Relaxed structures: P6/mmm NbB2(10-11) on C2/m Al2O3(100)

5 cells of NbB2(10-11) on 4 of Al2O3(100), with [01-1-1] along [011]; the film is strained by +0.7% and −2.1% in the plane and +0.3% along its normal. The learned potential PET-MAD placed the film on the substrate, for up to three pairs of terminations. DFT then relaxed up to 6 Å on each side of the interface, with the rest of the substrate held and the rest of the film rigid, and the same atoms of each slab alone.

The interface (64 Al, 60 B, 30 Nb and 96 O atoms), relaxed in r2SCAN+rVV10:
250
Lattice="2.9028 5.6097 0 -8.7086 5.6097 0 0 0 48" pbc="T T F"
O -1.451 1.139 6.876
O -4.355 4.311 6.9
O -1.452 4.311 6.9
O 1.451 4.311 6.9
O -7.257 6.749 6.876
O -4.354 6.749 6.876
O -1.451 6.749 6.876
O -4.355 9.92 6.9
Al -5.805 5.534 7.134
Al -2.902 5.534 7.134
Al 0 5.534 7.134
Al -5.805 11.144 7.134
Al -1.451 2.719 7.714
Al -7.256 8.329 7.714
Al -4.354 8.329 7.714
Al -1.451 8.329 7.714
O -2.902 2.703 8.729
O 0.001 2.703 8.729
O -5.805 8.312 8.729
O -2.902 8.312 8.729
O -5.805 5.559 8.953
O -2.902 5.559 8.953
O 0.001 5.559 8.953
O -5.805 11.168 8.953
Al -7.256 5.522 9.92
Al -4.354 5.522 9.92
Al -1.451 5.522 9.92
Al 1.452 5.522 9.92
Al -2.902 2.798 10.611
Al 0.001 2.798 10.611
Al -5.805 8.408 10.611
Al -2.902 8.408 10.611
O -4.353 3.965 10.703
O -1.451 3.965 10.703
O 1.452 3.965 10.703
O -4.354 9.575 10.703
O -1.451 1.454 10.809
O -7.256 7.064 10.809
O -4.353 7.064 10.809
O -1.451 7.064 10.809
O -2.903 2.636 12.557
O 0 2.636 12.557
O -5.806 8.245 12.557
O -2.903 8.245 12.557
O 0 0.106 12.685
Al -1.451 1.284 12.727
O -5.806 5.715 12.685
O -2.903 5.715 12.685
O 0 5.715 12.685
Al -7.257 6.894 12.727
Al -4.354 6.894 12.727
Al -1.451 6.894 12.727
Al -5.806 4.162 13.495
Al -2.903 4.162 13.495
Al 0 4.162 13.495
Al -5.806 9.772 13.495
O -4.354 4.113 14.476
O -1.451 4.113 14.476
O 1.451 4.113 14.476
O -4.354 9.723 14.476
O -1.451 1.406 14.585
O -7.257 7.016 14.585
O -4.354 7.016 14.585
O -1.451 7.016 14.585
Al 0 1.357 15.567
Al -5.806 6.966 15.567
Al -2.903 6.966 15.567
Al 0 6.966 15.567
Al -4.354 4.235 16.335
Al -1.451 4.235 16.335
Al 1.451 4.235 16.335
Al -4.354 9.845 16.335
O -5.806 5.413 16.377
O -2.903 5.413 16.377
O 0 5.413 16.377
O -5.806 11.023 16.377
O -2.903 2.883 16.505
O 0 2.883 16.505
O -5.806 8.493 16.505
O -2.903 8.493 16.505
O -4.354 4.061 18.259
O -1.451 4.061 18.259
O 1.451 4.061 18.259
O -4.354 9.671 18.259
O -1.451 1.531 18.387
Al -2.903 2.709 18.428
Al 0 2.709 18.428
O -7.257 7.141 18.387
O -4.354 7.141 18.387
O -1.451 7.141 18.387
Al -5.806 8.319 18.428
Al -2.903 8.319 18.428
Al -7.257 5.587 19.197
Al -4.354 5.587 19.197
Al -1.451 5.587 19.197
Al 1.451 5.587 19.197
O -5.806 5.538 20.178
O -2.903 5.538 20.178
O 0 5.538 20.178
O -5.806 11.148 20.178
O -2.903 2.831 20.287
O 0 2.831 20.287
O -5.806 8.441 20.287
O -2.903 8.441 20.287
Al -1.451 2.782 21.269
Al -7.257 8.392 21.269
Al -4.354 8.392 21.269
Al -1.451 8.392 21.269
Al 0 0.05 22.037
Al -5.806 5.66 22.037
Al -2.903 5.66 22.037
Al 0 5.66 22.037
O -1.451 1.228 22.079
O -7.257 6.838 22.079
O -4.354 6.838 22.079
O -1.451 6.838 22.079
O -4.354 4.308 22.207
O -1.451 4.308 22.207
O 1.451 4.308 22.207
O -4.354 9.918 22.207
O -5.802 5.488 23.97
O -2.906 5.486 23.969
O -0.003 5.477 23.962
O -5.804 11.091 23.962
O -2.905 2.966 24.066
O -0.006 2.958 24.066
Al 1.442 4.126 24.122
O -5.802 8.567 24.091
O -2.898 8.578 24.098
Al -4.347 9.745 24.128
Al -4.343 4.14 24.157
Al -1.461 4.133 24.152
Al 0.016 1.407 24.869
Al -5.811 7.016 24.903
Al -2.924 7.019 24.891
Al 0.005 7.02 24.855
O -1.441 1.415 25.826
O -1.447 6.981 25.817
O -4.368 6.943 25.883
O -7.263 6.983 25.881
O 1.415 4.213 25.975
O -4.332 9.867 25.983
O -4.302 4.248 26.059
O -1.485 4.205 26.052
Al -5.816 9.808 26.913
Al -5.795 4.222 26.99
Al -0.008 4.199 27.006
Al -2.89 4.222 27.122
Al -1.447 1.342 27.647
Al -1.445 7.026 27.633
O -0.011 5.797 27.726
O -2.893 8.238 27.701
O -0.018 0.141 27.757
Al -7.268 6.985 27.755
Al -4.365 7.067 27.752
O -5.839 8.257 27.755
O -2.877 2.598 27.935
O -0.007 2.663 27.956
O -5.794 5.723 27.979
O -2.88 5.82 27.985
B -1.953 4.222 30.248
B 0.941 5.346 30.194
B -7.761 6.487 30.224
B -4.844 7.592 30.199
B -1.969 8.721 30.205
Nb -2.813 2.011 30.522
Nb 0.096 3.097 30.483
Nb -5.705 5.356 30.489
Nb -2.804 6.434 30.516
B -0.732 0.87 30.57
B -3.628 4.226 30.59
B -0.718 5.351 30.587
B -6.515 7.605 30.613
B -3.622 8.73 30.596
Nb -5.71 9.841 30.554
B -1.093 1.897 32.176
B -3.999 5.255 32.184
B -1.091 6.382 32.184
B -6.899 8.629 32.182
B -3.992 9.749 32.179
Nb -1.907 4.124 32.578
Nb 0.993 5.25 32.566
Nb -7.708 6.373 32.556
Nb -4.808 7.486 32.555
Nb -1.913 8.612 32.575
B -2.737 1.871 32.889
B 0.167 2.997 32.879
B -5.638 5.237 32.883
B -2.737 6.358 32.888
B -5.637 9.727 32.892
B -3.13 2.93 34.283
B -0.226 4.054 34.283
B 2.674 5.179 34.279
B -6.034 6.299 34.276
B -3.133 7.42 34.283
Nb -1.036 1.793 34.646
Nb -3.943 5.16 34.645
Nb -6.845 8.527 34.647
Nb -3.943 9.646 34.647
Nb -1.041 6.284 34.653
B -1.867 4.024 34.989
B 1.036 5.145 34.989
B -7.673 6.267 34.989
B -4.77 7.389 34.989
B -1.867 8.511 34.989
B 0.652 1.69 36.383
B -5.153 3.934 36.383
B -2.251 5.056 36.383
B 0.652 6.178 36.383
B -5.153 8.422 36.383
Nb -3.069 2.785 36.73
Nb -0.166 3.908 36.73
Nb -5.972 6.151 36.73
Nb -3.069 7.273 36.73
Nb -5.972 10.639 36.73
B -0.986 1.641 37.081
B -3.888 5.007 37.081
B -0.986 6.129 37.081
B -6.791 8.373 37.081
B -3.888 9.495 37.081
B -1.372 2.689 38.477
B 1.531 3.811 38.477
B -7.178 4.933 38.477
B -4.275 6.055 38.477
B -1.372 7.177 38.477
Nb 0.71 1.545 38.807
Nb -5.096 3.789 38.807
Nb -2.193 4.911 38.807
Nb 0.71 6.033 38.807
Nb -5.096 8.277 38.807
B -3.02 2.663 39.169
B -0.117 3.785 39.169
B -5.923 6.029 39.169
B -3.02 7.15 39.169
B -5.923 10.516 39.169
Nb -1.316 2.544 40.81
B -3.396 3.675 40.808
Nb 1.587 3.666 40.81
Nb -7.122 4.788 40.81
B -0.493 4.796 40.808
Nb -4.219 5.91 40.81
B 2.41 5.918 40.808
B -6.299 7.04 40.808
Nb -1.316 7.032 40.81
B -3.396 8.162 40.808
B 0.741 1.45 41.212
B -5.065 3.694 41.212
B -2.162 4.816 41.212
B 0.741 5.938 41.212
B -5.065 8.182 41.212

The strained slab of P6/mmm NbB2(10-11) alone (60 B and 30 Nb atoms), relaxed in r2SCAN+rVV10:
90
Lattice="2.9028 5.6097 0 -8.7086 5.6097 0 0 0 25.6" pbc="T T F"
B -1.936 4.175 7.274
B 0.967 5.297 7.273
B -7.743 6.418 7.273
B -4.839 7.54 7.273
B -1.936 8.662 7.273
B -0.696 0.812 7.624
B -3.599 4.177 7.623
B -0.695 5.299 7.623
B -6.501 7.543 7.623
B -3.598 8.665 7.623
Nb -2.776 1.931 7.679
Nb 0.127 3.053 7.679
Nb -5.679 5.297 7.679
Nb -2.776 6.418 7.679
Nb -5.678 9.784 7.679
B -1.078 1.837 9.309
B -3.98 5.203 9.309
B -1.078 6.325 9.309
B -6.883 8.569 9.309
B -3.981 9.691 9.309
Nb -1.901 4.078 9.687
Nb 1.002 5.2 9.687
Nb -7.707 6.322 9.687
Nb -4.804 7.444 9.687
Nb -1.901 8.566 9.687
B -2.725 1.822 10.001
B 0.178 2.943 10.001
B -5.628 5.187 10.001
B -2.725 6.309 10.001
B -5.628 9.675 10.001
B -3.122 2.882 11.399
B -0.22 4.005 11.399
B -6.025 6.248 11.399
B -3.122 7.37 11.399
B -6.025 10.736 11.399
Nb -1.035 1.745 11.765
Nb -3.938 5.111 11.765
Nb -1.035 6.233 11.765
Nb -6.84 8.477 11.765
Nb -3.938 9.599 11.765
B -1.862 3.973 12.103
B 1.04 5.095 12.103
B -7.668 6.217 12.103
B -4.765 7.339 12.103
B -1.862 8.461 12.103
B 0.657 1.64 13.497
B -5.149 3.884 13.497
B -2.246 5.005 13.497
B 0.657 6.127 13.497
B -5.149 8.371 13.497
Nb -3.064 2.735 13.844
Nb -0.161 3.857 13.844
Nb -5.967 6.101 13.844
Nb -3.064 7.223 13.844
Nb -5.967 10.589 13.844
B -0.981 1.59 14.194
B -3.884 4.956 14.194
B -0.981 6.078 14.194
B -6.787 8.322 14.194
B -3.884 9.444 14.194
B -1.367 2.639 15.591
B 1.536 3.761 15.591
B -7.173 4.883 15.591
B -4.27 6.005 15.591
B -1.367 7.126 15.591
Nb 0.715 1.495 15.921
Nb -5.091 3.739 15.921
Nb -2.188 4.861 15.921
Nb 0.715 5.983 15.921
Nb -5.091 8.226 15.921
B -3.015 2.612 16.283
B -0.112 3.734 16.283
B -5.918 5.978 16.283
B -3.015 7.1 16.283
B -5.918 10.466 16.283
Nb -1.311 2.494 17.924
B -3.391 3.624 17.922
Nb 1.592 3.616 17.924
Nb -7.117 4.738 17.924
B -0.488 4.746 17.922
Nb -4.214 5.86 17.924
B 2.414 5.868 17.922
B -6.294 6.99 17.922
Nb -1.311 6.981 17.924
B -3.391 8.112 17.922
B -5.06 3.644 18.326
B -2.157 4.766 18.326
B 0.746 5.888 18.326
B -7.963 7.01 18.326
B -5.06 8.132 18.326
